Relaxed structures from a DFT study of SiH3 adsorbed on bare NiSi(010), in the setting Pnma, whose b is the shortest axis

They can include metastable forms and reference structures, such as a clean host or a free molecule. Learned potentials proposed many of the starting structures, and made any amorphous part.

A slab (H3Ni40Si41), relaxed in r2SCAN+rVV10 with the first 32 atoms held:
84
Lattice="10.1792 0 0 0 11.0949 0 0 0 24" pbc="T T F"
Si 4.181 0.468 5
Si 9.271 0.468 5
Si 1.636 2.305 5
Si 6.726 2.305 5
Ni 5.048 3.819 5
Ni 10.138 3.819 5
Ni 2.503 4.502 5
Ni 7.593 4.502 5
Si 4.181 6.016 5
Si 9.271 6.016 5
Si 1.636 7.853 5
Si 6.726 7.853 5
Ni 5.048 9.367 5
Ni 10.138 9.367 5
Ni 2.503 10.049 5
Ni 7.593 10.049 5
Ni 2.586 1.046 6.674
Ni 7.676 1.046 6.674
Ni 0.041 1.728 6.674
Ni 5.131 1.728 6.674
Si 3.453 3.242 6.674
Si 8.543 3.242 6.674
Si 0.908 5.079 6.674
Si 5.998 5.079 6.674
Ni 2.586 6.593 6.674
Ni 7.676 6.593 6.674
Ni 0.041 7.276 6.674
Ni 5.131 7.276 6.674
Si 3.453 8.79 6.674
Si 8.543 8.79 6.674
Si 0.908 10.627 6.674
Si 5.998 10.627 6.674
Si 6.711 2.302 8.347
Ni 10.128 3.8 8.348
Ni 7.58 4.498 8.328
Si 4.19 5.969 8.308
Si 9.266 6.001 8.313
Si 1.62 7.903 8.291
Si 6.721 7.897 8.31
Ni 10.118 9.383 8.326
Ni 2.5 10.073 8.337
Ni 7.594 10.075 8.333
Si 4.183 0.487 8.353
Si 9.276 0.493 8.357
Si 1.628 2.286 8.354
Ni 5.029 3.793 8.369
Ni 2.49 4.464 8.377
Ni 5.029 9.392 8.381
Ni 2.573 6.592 9.868
Ni 7.684 6.634 9.935
Ni 5.121 7.269 9.948
Ni 2.586 1.041 10.044
Ni 7.673 1.079 10.024
Si 8.56 3.252 10.023
Si 0.865 5.122 9.982
Si 6.008 5.128 9.987
Ni 0.041 7.294 9.96
Si 3.398 8.764 10.02
Si 8.566 8.809 10.028
Si 0.913 10.609 10
Si 6.065 10.614 10.03
Ni 0.048 1.695 10.09
Ni 5.117 1.687 10.087
Si 3.424 3.194 10.095
Ni 5.016 3.896 11.515
Ni 2.426 4.588 11.5
Ni 7.576 4.587 11.518
Ni 5.036 9.278 11.489
Si 4.247 0.252 11.639
Si 6.756 2.479 11.613
Ni 10.062 3.92 11.554
Si 4.172 6.01 11.599
Si 1.69 7.758 11.618
Si 6.785 7.856 11.638
Ni 0.001 9.353 11.613
Ni 7.574 10.005 11.591
Si 9.237 0.392 11.671
Si 1.565 2.451 11.748
Si 9.29 6.056 11.663
Ni 2.432 9.985 11.719
H 1.118 10.22 12.6
H 3.966 1.225 12.98
Si 2.365 0.713 13.078
H 2.386 0.592 14.563

A slab (H3Ni40Si41), relaxed in r2SCAN+rVV10 with the first 32 atoms held:
84
Lattice="10.1792 0 0 0 11.0949 0 0 0 24" pbc="T T F"
Si 4.181 0.468 5
Si 9.271 0.468 5
Si 1.636 2.305 5
Si 6.726 2.305 5
Ni 5.048 3.819 5
Ni 10.138 3.819 5
Ni 2.503 4.502 5
Ni 7.593 4.502 5
Si 4.181 6.016 5
Si 9.271 6.016 5
Si 1.636 7.853 5
Si 6.726 7.853 5
Ni 5.048 9.367 5
Ni 10.138 9.367 5
Ni 2.503 10.049 5
Ni 7.593 10.049 5
Ni 2.586 1.046 6.674
Ni 7.676 1.046 6.674
Ni 0.041 1.728 6.674
Ni 5.131 1.728 6.674
Si 3.453 3.242 6.674
Si 8.543 3.242 6.674
Si 0.908 5.079 6.674
Si 5.998 5.079 6.674
Ni 2.586 6.593 6.674
Ni 7.676 6.593 6.674
Ni 0.041 7.276 6.674
Ni 5.131 7.276 6.674
Si 3.453 8.79 6.674
Si 8.543 8.79 6.674
Si 0.908 10.627 6.674
Si 5.998 10.627 6.674
Si 9.276 0.49 8.349
Ni 2.486 4.468 8.334
Si 4.175 5.948 8.272
Si 9.268 5.956 8.298
Si 1.615 7.906 8.287
Si 6.732 7.929 8.289
Ni 2.501 10.091 8.34
Ni 7.581 10.086 8.326
Si 4.186 0.513 8.379
Si 1.641 2.273 8.379
Si 6.716 2.28 8.356
Ni 5.04 3.779 8.352
Ni 10.124 3.779 8.353
Ni 7.58 4.466 8.369
Ni 5.034 9.414 8.368
Ni 10.111 9.401 8.361
Ni 5.124 7.265 9.844
Ni 2.583 6.593 9.864
Ni 7.673 6.626 9.888
Ni 0.023 7.269 9.899
Si 3.417 8.733 9.943
Ni 7.691 1.038 10.013
Si 0.899 5.111 9.968
Si 5.98 5.133 9.966
Si 8.505 8.805 10.022
Si 0.934 10.644 10.037
Ni 2.602 1.078 10.126
Ni 0.038 1.704 10.077
Ni 5.151 1.707 10.114
Si 8.525 3.207 10.09
Si 3.491 3.254 10.065
Si 6.01 10.637 10.095
Ni 10.101 3.915 11.539
Ni 2.486 4.641 11.515
Ni 7.551 4.634 11.493
Ni 4.966 9.23 11.462
Ni 10.146 9.264 11.479
Ni 2.446 9.911 11.523
Si 1.648 2.514 11.619
Ni 5.015 3.963 11.553
Si 9.313 6.045 11.598
Si 4.235 6.114 11.628
Si 1.678 7.755 11.621
Si 6.707 7.796 11.579
Si 4.15 0.305 11.726
Si 9.361 0.284 11.691
Si 6.726 2.487 11.728
Ni 7.524 9.963 11.697
H 4.404 0.886 13.082
H 6.835 10.669 13.056
Si 7.713 0.906 13.157
H 7.876 1.015 14.633

A slab (H3Ni40Si41), relaxed in r2SCAN+rVV10 with the first 32 atoms held:
84
Lattice="10.1792 0 0 0 11.0949 0 0 0 24" pbc="T T F"
Si 4.181 0.468 5
Si 9.271 0.468 5
Si 1.636 2.305 5
Si 6.726 2.305 5
Ni 5.048 3.819 5
Ni 10.138 3.819 5
Ni 2.503 4.502 5
Ni 7.593 4.502 5
Si 4.181 6.016 5
Si 9.271 6.016 5
Si 1.636 7.853 5
Si 6.726 7.853 5
Ni 5.048 9.367 5
Ni 10.138 9.367 5
Ni 2.503 10.049 5
Ni 7.593 10.049 5
Ni 2.586 1.046 6.674
Ni 7.676 1.046 6.674
Ni 0.041 1.728 6.674
Ni 5.131 1.728 6.674
Si 3.453 3.242 6.674
Si 8.543 3.242 6.674
Si 0.908 5.079 6.674
Si 5.998 5.079 6.674
Ni 2.586 6.593 6.674
Ni 7.676 6.593 6.674
Ni 0.041 7.276 6.674
Ni 5.131 7.276 6.674
Si 3.453 8.79 6.674
Si 8.543 8.79 6.674
Si 0.908 10.627 6.674
Si 5.998 10.627 6.674
Si 4.18 0.453 8.322
Si 9.264 0.472 8.338
Si 1.631 2.316 8.329
Si 6.738 2.301 8.348
Ni 5.045 3.804 8.314
Ni 10.127 3.812 8.336
Si 4.164 5.996 8.322
Si 9.273 5.985 8.328
Si 1.626 7.866 8.34
Si 6.718 7.867 8.316
Ni 5.033 9.361 8.331
Ni 7.586 10.056 8.348
Ni 2.478 4.502 8.357
Ni 7.587 4.489 8.351
Ni 10.125 9.381 8.381
Ni 2.486 10.056 8.351
Ni 2.599 1.065 9.986
Ni 7.684 1.066 10.047
Ni 0.054 1.734 9.998
Ni 5.13 1.705 9.99
Si 3.52 3.263 9.992
Si 5.975 5.076 9.999
Ni 2.565 6.605 10.005
Ni 7.656 6.584 9.958
Ni 0.025 7.238 9.995
Ni 5.124 7.252 9.966
Si 8.518 8.745 10.005
Si 3.458 8.77 10.008
Si 6.008 10.629 10.011
Si 8.572 3.245 10.051
Si 0.873 5.049 10.081
Si 0.891 10.684 10.058
Si 1.759 2.463 11.535
Ni 2.522 4.544 11.519
Ni 7.527 4.509 11.537
Ni 5.026 9.336 11.531
Ni 10.069 9.366 11.502
Ni 7.536 9.997 11.535
Ni 2.477 10.054 11.53
Si 4.229 0.371 11.627
Si 6.703 2.368 11.635
Ni 5.017 3.843 11.582
Si 9.244 5.951 11.622
Si 6.738 7.865 11.644
Si 1.633 7.951 11.605
Si 9.221 0.42 11.722
Si 4.24 5.989 11.65
Ni 10.094 3.768 11.756
H 9.836 3.548 13.327
Si 9.676 1.948 13.474
H 0.761 1.556 14.16
H 8.586 1.988 14.491

A slab (H3Ni40Si41), relaxed in r2SCAN+rVV10 with the first 32 atoms held:
84
Lattice="10.1792 0 0 0 11.0949 0 0 0 24" pbc="T T F"
Si 4.181 0.468 5
Si 9.271 0.468 5
Si 1.636 2.305 5
Si 6.726 2.305 5
Ni 5.048 3.819 5
Ni 10.138 3.819 5
Ni 2.503 4.502 5
Ni 7.593 4.502 5
Si 4.181 6.016 5
Si 9.271 6.016 5
Si 1.636 7.853 5
Si 6.726 7.853 5
Ni 5.048 9.367 5
Ni 10.138 9.367 5
Ni 2.503 10.049 5
Ni 7.593 10.049 5
Ni 2.586 1.046 6.674
Ni 7.676 1.046 6.674
Ni 0.041 1.728 6.674
Ni 5.131 1.728 6.674
Si 3.453 3.242 6.674
Si 8.543 3.242 6.674
Si 0.908 5.079 6.674
Si 5.998 5.079 6.674
Ni 2.586 6.593 6.674
Ni 7.676 6.593 6.674
Ni 0.041 7.276 6.674
Ni 5.131 7.276 6.674
Si 3.453 8.79 6.674
Si 8.543 8.79 6.674
Si 0.908 10.627 6.674
Si 5.998 10.627 6.674
Si 4.186 0.49 8.348
Ni 7.576 4.468 8.333
Si 9.264 5.947 8.271
Si 4.178 5.956 8.297
Si 1.643 7.929 8.289
Si 6.705 7.906 8.287
Ni 2.491 10.087 8.325
Ni 7.59 10.091 8.341
Si 9.276 0.513 8.379
Si 1.627 2.28 8.355
Si 6.731 2.273 8.379
Ni 5.034 3.778 8.353
Ni 10.129 3.779 8.353
Ni 2.49 4.466 8.369
Ni 5.021 9.401 8.361
Ni 10.123 9.414 8.369
Ni 0.034 7.265 9.843
Ni 2.582 6.625 9.887
Ni 7.672 6.593 9.863
Ni 5.112 7.269 9.898
Si 8.506 8.732 9.943
Ni 2.602 1.037 10.011
Si 0.889 5.133 9.965
Si 5.988 5.111 9.967
Si 3.414 8.804 10.021
Si 6.022 10.646 10.036
Ni 7.691 1.079 10.126
Ni 0.062 1.707 10.113
Ni 5.127 1.704 10.076
Si 3.435 3.205 10.09
Si 8.58 3.254 10.065
Si 0.921 10.638 10.094
Ni 5.011 3.914 11.538
Ni 2.46 4.632 11.492
Ni 7.576 4.64 11.514
Ni 10.055 9.232 11.46
Ni 5.055 9.265 11.475
Ni 7.536 9.912 11.521
Si 6.738 2.514 11.62
Ni 10.104 3.962 11.552
Si 4.221 6.044 11.595
Si 9.324 6.114 11.629
Si 1.615 7.795 11.579
Si 6.767 7.756 11.619
Si 4.272 0.285 11.692
Si 9.239 0.307 11.726
Si 1.635 2.486 11.728
Ni 2.435 9.961 11.696
H 9.492 0.887 13.084
H 1.743 10.671 13.055
Si 2.623 0.906 13.156
H 2.789 1.012 14.633

A slab (H3Ni40Si41), relaxed in rev-vdW-DF2 with the first 32 atoms held:
84
Lattice="10.2708 0 0 0 11.1947 0 0 0 24.216" pbc="T T F"
Si 4.219 0.472 5.045
Si 9.354 0.472 5.045
Si 1.651 2.326 5.045
Si 6.787 2.326 5.045
Ni 5.093 3.853 5.045
Ni 10.229 3.853 5.045
Ni 2.526 4.543 5.045
Ni 7.661 4.543 5.045
Si 4.219 6.07 5.045
Si 9.354 6.07 5.045
Si 1.651 7.924 5.045
Si 6.787 7.924 5.045
Ni 5.093 9.451 5.045
Ni 10.229 9.451 5.045
Ni 2.526 10.139 5.045
Ni 7.661 10.139 5.045
Ni 2.609 1.055 6.734
Ni 7.745 1.055 6.734
Ni 0.041 1.744 6.734
Ni 5.177 1.744 6.734
Si 3.484 3.271 6.734
Si 8.62 3.271 6.734
Si 0.916 5.125 6.734
Si 6.052 5.125 6.734
Ni 2.609 6.652 6.734
Ni 7.745 6.652 6.734
Ni 0.041 7.341 6.734
Ni 5.177 7.341 6.734
Si 3.484 8.869 6.734
Si 8.62 8.869 6.734
Si 0.916 10.723 6.734
Si 6.052 10.723 6.734
Si 4.189 5.943 8.291
Si 9.337 5.944 8.312
Si 1.649 8.024 8.322
Si 6.796 8.061 8.29
Ni 5.066 3.792 8.434
Ni 2.491 4.471 8.408
Ni 7.614 4.458 8.443
Ni 5.068 9.539 8.408
Ni 10.212 9.526 8.424
Ni 2.506 10.203 8.429
Ni 7.649 10.221 8.443
Si 4.187 0.56 8.479
Si 9.338 0.565 8.497
Si 1.616 2.246 8.462
Si 6.745 2.241 8.483
Ni 10.209 3.783 8.455
Ni 5.185 7.332 9.726
Ni 7.723 6.667 9.818
Ni 0.04 7.309 9.817
Ni 2.624 6.669 9.856
Si 0.961 5.163 10.05
Si 3.484 8.823 10.015
Si 8.615 8.804 10.005
Si 5.983 5.17 10.075
Ni 2.579 1.091 10.243
Si 8.667 3.324 10.217
Si 3.478 3.379 10.232
Si 0.956 10.658 10.226
Si 6.055 10.655 10.226
Ni 7.702 1.1 10.298
Ni 0.013 1.687 10.334
Ni 5.126 1.707 10.284
Ni 7.631 4.848 11.615
Ni 5.066 9.052 11.647
Ni 10.188 9.118 11.635
Si 6.727 2.717 11.707
Ni 10.2 4.123 11.685
Si 9.428 6.342 11.725
Si 4.391 6.503 11.691
Ni 2.46 9.824 11.704
Ni 7.601 9.87 11.667
Si 4.166 0.081 11.758
Si 9.322 0.097 11.758
Si 1.672 2.655 11.789
Si 1.69 7.617 11.751
Si 6.937 7.655 11.751
Ni 4.953 4.157 11.86
Ni 2.464 5.221 11.909
H 4.69 3.534 13.396
Si 3.077 3.568 13.439
H 2.518 5.124 13.524
H 2.896 3.316 14.905

A slab (H3Ni40Si41), relaxed in vdW-DF2 with the first 32 atoms held:
84
Lattice="10.5823 0 0 0 11.5342 0 0 0 24.9504" pbc="T T F"
Si 4.347 0.486 5.198
Si 9.638 0.486 5.198
Si 1.701 2.396 5.198
Si 6.992 2.396 5.198
Ni 5.248 3.97 5.198
Ni 10.54 3.97 5.198
Ni 2.602 4.68 5.198
Ni 7.894 4.68 5.198
Si 4.347 6.254 5.198
Si 9.638 6.254 5.198
Si 1.701 8.164 5.198
Si 6.992 8.164 5.198
Ni 5.248 9.738 5.198
Ni 10.54 9.738 5.198
Ni 2.602 10.447 5.198
Ni 7.894 10.447 5.198
Ni 2.688 1.087 6.938
Ni 7.98 1.087 6.938
Ni 0.043 1.796 6.938
Ni 5.334 1.796 6.938
Si 3.59 3.37 6.938
Si 8.881 3.37 6.938
Si 0.944 5.28 6.938
Si 6.236 5.28 6.938
Ni 2.688 6.854 6.938
Ni 7.98 6.854 6.938
Ni 0.043 7.564 6.938
Ni 5.334 7.564 6.938
Si 3.59 9.138 6.938
Si 8.881 9.138 6.938
Si 0.944 11.048 6.938
Si 6.236 11.048 6.938
Si 1.658 2.401 8.627
Si 6.947 2.433 8.627
Ni 10.525 3.977 8.639
Si 1.656 8.189 8.64
Si 6.959 8.188 8.647
Ni 5.254 9.797 8.65
Si 4.295 0.479 8.653
Si 9.611 0.486 8.67
Ni 5.243 4.006 8.663
Ni 2.61 4.625 8.701
Ni 7.88 4.665 8.657
Si 4.327 6.223 8.662
Si 9.598 6.243 8.663
Ni 10.543 9.779 8.663
Ni 2.61 10.401 8.707
Ni 7.906 10.421 8.667
Si 0.964 5.321 10.271
Ni 2.702 6.856 10.282
Ni 5.38 7.54 10.304
Ni 2.647 1.146 10.385
Ni 7.933 1.159 10.359
Ni 5.286 1.796 10.351
Ni 10.574 1.772 10.439
Si 8.847 3.334 10.369
Si 6.208 5.375 10.406
Ni 7.966 6.909 10.427
Ni 0.024 7.527 10.371
Si 3.603 8.993 10.415
Si 8.912 9.082 10.393
Si 0.932 11.134 10.384
Si 6.249 11.129 10.358
Si 3.524 3.344 10.474
Ni 10.462 4.037 11.824
Ni 5.234 9.763 11.842
Ni 2.583 10.431 11.836
Ni 5.188 4.033 11.887
Ni 7.822 4.647 11.91
Ni 10.486 9.823 11.911
Ni 7.872 10.439 11.876
Si 4.346 0.346 11.97
Si 1.632 2.607 12.046
Si 6.944 8.305 12.032
Si 9.567 0.433 12.111
Si 6.93 2.514 12.076
Si 1.687 8.364 12.141
Si 3.329 5.277 12.303
Si 9.519 6.147 12.252
Ni 1.251 6.199 12.405
Si 2.016 2.042 14.343
H 1.619 0.637 14.61
H 3.449 2.209 14.694
H 1.202 2.951 15.187

A slab (H3Ni40Si41), relaxed in RPBE with the first 32 atoms held:
84
Lattice="10.3644 0 0 0 11.2968 0 0 0 24.4368" pbc="T T F"
Si 4.257 0.476 5.091
Si 9.44 0.476 5.091
Si 1.666 2.347 5.091
Si 6.848 2.347 5.091
Ni 5.14 3.889 5.091
Ni 10.322 3.889 5.091
Ni 2.549 4.584 5.091
Ni 7.731 4.584 5.091
Si 4.257 6.125 5.091
Si 9.44 6.125 5.091
Si 1.666 7.996 5.091
Si 6.848 7.996 5.091
Ni 5.14 9.537 5.091
Ni 10.322 9.537 5.091
Ni 2.549 10.232 5.091
Ni 7.731 10.232 5.091
Ni 2.633 1.065 6.795
Ni 7.816 1.065 6.795
Ni 0.042 1.759 6.795
Ni 5.224 1.759 6.795
Si 3.516 3.301 6.795
Si 8.699 3.301 6.795
Si 0.924 5.171 6.795
Si 6.107 5.171 6.795
Ni 2.633 6.713 6.795
Ni 7.816 6.713 6.795
Ni 0.042 7.408 6.795
Ni 5.224 7.408 6.795
Si 3.516 8.95 6.795
Si 8.699 8.95 6.795
Si 0.924 10.82 6.795
Si 6.107 10.82 6.795
Si 4.234 5.963 8.341
Si 6.861 8.176 8.334
Si 9.434 5.956 8.356
Si 1.68 8.13 8.374
Ni 5.112 3.806 8.525
Ni 10.303 3.794 8.541
Ni 2.508 4.497 8.488
Ni 7.68 4.476 8.531
Ni 5.108 9.646 8.493
Ni 10.303 9.632 8.505
Ni 2.529 10.314 8.517
Ni 7.72 10.339 8.531
Si 4.233 0.581 8.565
Si 9.439 0.589 8.588
Si 6.822 2.247 8.567
Si 1.646 2.252 8.55
Ni 7.789 6.728 9.816
Ni 0.043 7.375 9.824
Ni 5.227 7.399 9.755
Ni 2.648 6.724 9.897
Si 0.957 5.223 10.133
Si 3.504 8.892 10.101
Si 8.68 8.865 10.078
Si 6.02 5.237 10.158
Si 3.5 3.417 10.34
Si 8.768 3.378 10.345
Si 0.961 10.743 10.341
Si 6.125 10.748 10.341
Ni 2.597 1.104 10.373
Ni 7.771 1.125 10.428
Ni 5.171 1.721 10.4
Ni 0.012 1.699 10.472
Ni 7.705 4.993 11.71
Ni 5.118 9.082 11.741
Ni 10.27 9.118 11.736
Si 4.207 0.029 11.823
Si 9.398 0.029 11.832
Si 6.78 2.834 11.751
Ni 10.292 4.23 11.822
Si 9.537 6.491 11.795
Si 4.42 6.61 11.759
Si 7.001 7.637 11.812
Si 1.726 7.653 11.828
Ni 2.476 9.881 11.822
Ni 7.665 9.89 11.79
Si 1.692 2.744 11.901
Ni 4.985 4.242 11.979
Ni 2.486 5.295 12.018
H 4.695 3.595 13.536
Si 3.088 3.639 13.584
H 2.559 5.2 13.654
H 2.896 3.389 15.053

A slab (H3Ni40Si41), relaxed in rev-vdW-DF2 with the first 32 atoms held:
84
Lattice="10.2708 0 0 0 11.1947 0 0 0 24.216" pbc="T T F"
Si 4.219 0.472 5.045
Si 9.354 0.472 5.045
Si 1.651 2.326 5.045
Si 6.787 2.326 5.045
Ni 5.093 3.853 5.045
Ni 10.229 3.853 5.045
Ni 2.526 4.543 5.045
Ni 7.661 4.543 5.045
Si 4.219 6.07 5.045
Si 9.354 6.07 5.045
Si 1.651 7.924 5.045
Si 6.787 7.924 5.045
Ni 5.093 9.451 5.045
Ni 10.229 9.451 5.045
Ni 2.526 10.139 5.045
Ni 7.661 10.139 5.045
Ni 2.609 1.055 6.734
Ni 7.745 1.055 6.734
Ni 0.041 1.744 6.734
Ni 5.177 1.744 6.734
Si 3.484 3.271 6.734
Si 8.62 3.271 6.734
Si 0.916 5.125 6.734
Si 6.052 5.125 6.734
Ni 2.609 6.652 6.734
Ni 7.745 6.652 6.734
Ni 0.041 7.341 6.734
Ni 5.177 7.341 6.734
Si 3.484 8.869 6.734
Si 8.62 8.869 6.734
Si 0.916 10.723 6.734
Si 6.052 10.723 6.734
Si 4.212 0.488 8.412
Si 9.348 0.513 8.445
Si 1.626 2.306 8.421
Si 6.779 2.299 8.444
Ni 5.076 3.821 8.421
Ni 10.215 3.823 8.423
Ni 2.51 4.509 8.441
Ni 7.642 4.513 8.404
Si 4.204 6.024 8.38
Si 9.333 6.021 8.357
Si 1.639 7.984 8.371
Si 6.75 7.961 8.371
Ni 5.064 9.48 8.431
Ni 10.212 9.495 8.442
Ni 2.511 10.167 8.393
Ni 7.657 10.172 8.408
Ni 2.599 6.687 9.992
Ni 7.731 6.656 9.977
Ni 0.027 7.328 9.965
Ni 5.153 7.329 10.015
Si 8.589 8.818 10.034
Ni 2.626 1.051 10.075
Ni 5.175 1.718 10.138
Si 8.655 3.278 10.137
Si 6.048 5.145 10.059
Si 0.901 5.175 10.053
Si 3.454 8.886 10.107
Si 6.086 10.741 10.103
Ni 7.761 1.092 10.193
Ni 0.059 1.718 10.185
Si 3.477 3.233 10.163
Si 0.943 10.734 10.167
Ni 5.058 3.928 11.637
Ni 10.189 3.98 11.643
Ni 2.477 4.644 11.587
Ni 7.636 4.637 11.616
Ni 5.094 9.386 11.576
Ni 10.145 9.353 11.561
Ni 7.604 10.024 11.616
Si 6.788 2.492 11.74
Si 4.239 6.066 11.706
Si 9.377 6.128 11.735
Si 1.623 7.899 11.687
Si 6.81 7.867 11.729
Si 4.312 0.323 11.783
Si 9.313 0.334 11.821
Si 1.637 2.494 11.807
Ni 2.467 10.066 11.788
H 9.56 0.942 13.18
H 1.757 10.787 13.157
Si 2.637 0.932 13.251
H 2.822 1.053 14.735

A slab (H3Ni40Si41), relaxed in vdW-DF2 with the first 32 atoms held:
84
Lattice="10.5823 0 0 0 11.5342 0 0 0 24.9504" pbc="T T F"
Si 4.347 0.486 5.198
Si 9.638 0.486 5.198
Si 1.701 2.396 5.198
Si 6.992 2.396 5.198
Ni 5.248 3.97 5.198
Ni 10.54 3.97 5.198
Ni 2.602 4.68 5.198
Ni 7.894 4.68 5.198
Si 4.347 6.254 5.198
Si 9.638 6.254 5.198
Si 1.701 8.164 5.198
Si 6.992 8.164 5.198
Ni 5.248 9.738 5.198
Ni 10.54 9.738 5.198
Ni 2.602 10.447 5.198
Ni 7.894 10.447 5.198
Ni 2.688 1.087 6.938
Ni 7.98 1.087 6.938
Ni 0.043 1.796 6.938
Ni 5.334 1.796 6.938
Si 3.59 3.37 6.938
Si 8.881 3.37 6.938
Si 0.944 5.28 6.938
Si 6.236 5.28 6.938
Ni 2.688 6.854 6.938
Ni 7.98 6.854 6.938
Ni 0.043 7.564 6.938
Ni 5.334 7.564 6.938
Si 3.59 9.138 6.938
Si 8.881 9.138 6.938
Si 0.944 11.048 6.938
Si 6.236 11.048 6.938
Si 4.332 0.464 8.628
Si 1.659 2.418 8.631
Si 4.314 6.217 8.642
Si 9.598 6.22 8.62
Si 1.668 8.215 8.632
Si 6.94 8.191 8.631
Ni 2.605 10.43 8.632
Ni 7.91 10.439 8.647
Si 9.624 0.492 8.668
Si 6.979 2.406 8.671
Ni 5.253 3.984 8.664
Ni 10.54 3.985 8.666
Ni 2.605 4.636 8.695
Ni 7.895 4.641 8.654
Ni 5.239 9.78 8.681
Ni 10.54 9.792 8.699
Ni 2.693 1.105 10.284
Ni 2.647 6.917 10.338
Ni 7.937 6.89 10.327
Ni 10.581 7.527 10.32
Si 8.852 9.058 10.334
Ni 5.324 1.744 10.384
Si 3.595 3.274 10.429
Si 8.929 3.324 10.404
Si 6.244 5.333 10.364
Si 0.931 5.361 10.354
Ni 5.28 7.528 10.367
Si 3.561 9.123 10.411
Si 1 11.104 10.431
Si 6.286 11.114 10.361
Ni 7.988 1.154 10.462
Ni 0.049 1.733 10.45
Ni 2.563 4.698 11.836
Ni 10.457 9.731 11.811
Ni 5.24 9.767 11.841
Ni 5.231 4.009 11.892
Ni 10.524 4.048 11.905
Ni 7.876 4.68 11.883
Ni 7.84 10.367 11.877
Si 4.322 6.138 12.029
Si 1.615 8.246 12.022
Si 4.413 0.371 12.089
Si 9.565 0.352 12.141
Si 1.686 2.546 12.113
Si 6.971 2.536 12.08
Si 9.622 6.173 12.062
Si 6.955 8.235 12.058
Ni 2.562 10.389 12.066
H 9.793 0.987 13.477
H 1.941 11.248 13.549
Si 2.76 1.044 13.6
H 2.987 1.251 15.058

A slab (H3Ni40Si41), relaxed in RPBE with the first 32 atoms held:
84
Lattice="10.3644 0 0 0 11.2968 0 0 0 24.4368" pbc="T T F"
Si 4.257 0.476 5.091
Si 9.44 0.476 5.091
Si 1.666 2.347 5.091
Si 6.848 2.347 5.091
Ni 5.14 3.889 5.091
Ni 10.322 3.889 5.091
Ni 2.549 4.584 5.091
Ni 7.731 4.584 5.091
Si 4.257 6.125 5.091
Si 9.44 6.125 5.091
Si 1.666 7.996 5.091
Si 6.848 7.996 5.091
Ni 5.14 9.537 5.091
Ni 10.322 9.537 5.091
Ni 2.549 10.232 5.091
Ni 7.731 10.232 5.091
Ni 2.633 1.065 6.795
Ni 7.816 1.065 6.795
Ni 0.042 1.759 6.795
Ni 5.224 1.759 6.795
Si 3.516 3.301 6.795
Si 8.699 3.301 6.795
Si 0.924 5.171 6.795
Si 6.107 5.171 6.795
Ni 2.633 6.713 6.795
Ni 7.816 6.713 6.795
Ni 0.042 7.408 6.795
Ni 5.224 7.408 6.795
Si 3.516 8.95 6.795
Si 8.699 8.95 6.795
Si 0.924 10.82 6.795
Si 6.107 10.82 6.795
Si 9.435 6.045 8.41
Si 4.255 6.054 8.437
Si 1.672 8.084 8.428
Si 6.826 8.063 8.425
Si 4.262 0.5 8.496
Si 9.445 0.525 8.528
Si 1.655 2.321 8.502
Si 6.855 2.312 8.529
Ni 5.125 3.843 8.502
Ni 10.312 3.843 8.502
Ni 2.532 4.541 8.52
Ni 7.712 4.543 8.482
Ni 5.109 9.578 8.511
Ni 10.304 9.591 8.518
Ni 2.535 10.272 8.474
Ni 7.728 10.279 8.489
Ni 2.628 6.745 10.041
Ni 7.81 6.713 10.01
Ni 0.036 7.396 9.996
Si 0.904 5.226 10.14
Si 6.096 5.204 10.139
Ni 5.202 7.402 10.055
Si 8.663 8.889 10.113
Ni 2.646 1.055 10.182
Si 8.742 3.32 10.248
Si 3.476 8.966 10.197
Si 6.139 10.835 10.22
Ni 7.834 1.101 10.31
Ni 0.062 1.734 10.294
Ni 5.222 1.734 10.252
Si 3.498 3.263 10.272
Si 0.939 10.823 10.28
Ni 5.1 3.995 11.746
Ni 2.504 4.719 11.7
Ni 7.715 4.738 11.717
Ni 5.145 9.43 11.685
Ni 10.236 9.384 11.67
Ni 7.676 10.08 11.73
Si 6.857 2.572 11.809
Ni 10.292 4.043 11.768
Si 4.294 6.163 11.782
Si 9.494 6.236 11.814
Si 1.651 7.93 11.77
Si 6.889 7.886 11.803
Si 4.34 0.289 11.875
Si 9.409 0.296 11.918
Si 1.665 2.53 11.921
Ni 2.478 10.136 11.91
H 9.657 0.883 13.286
H 1.796 10.897 13.301
Si 2.681 0.94 13.36
H 2.881 1.074 14.844
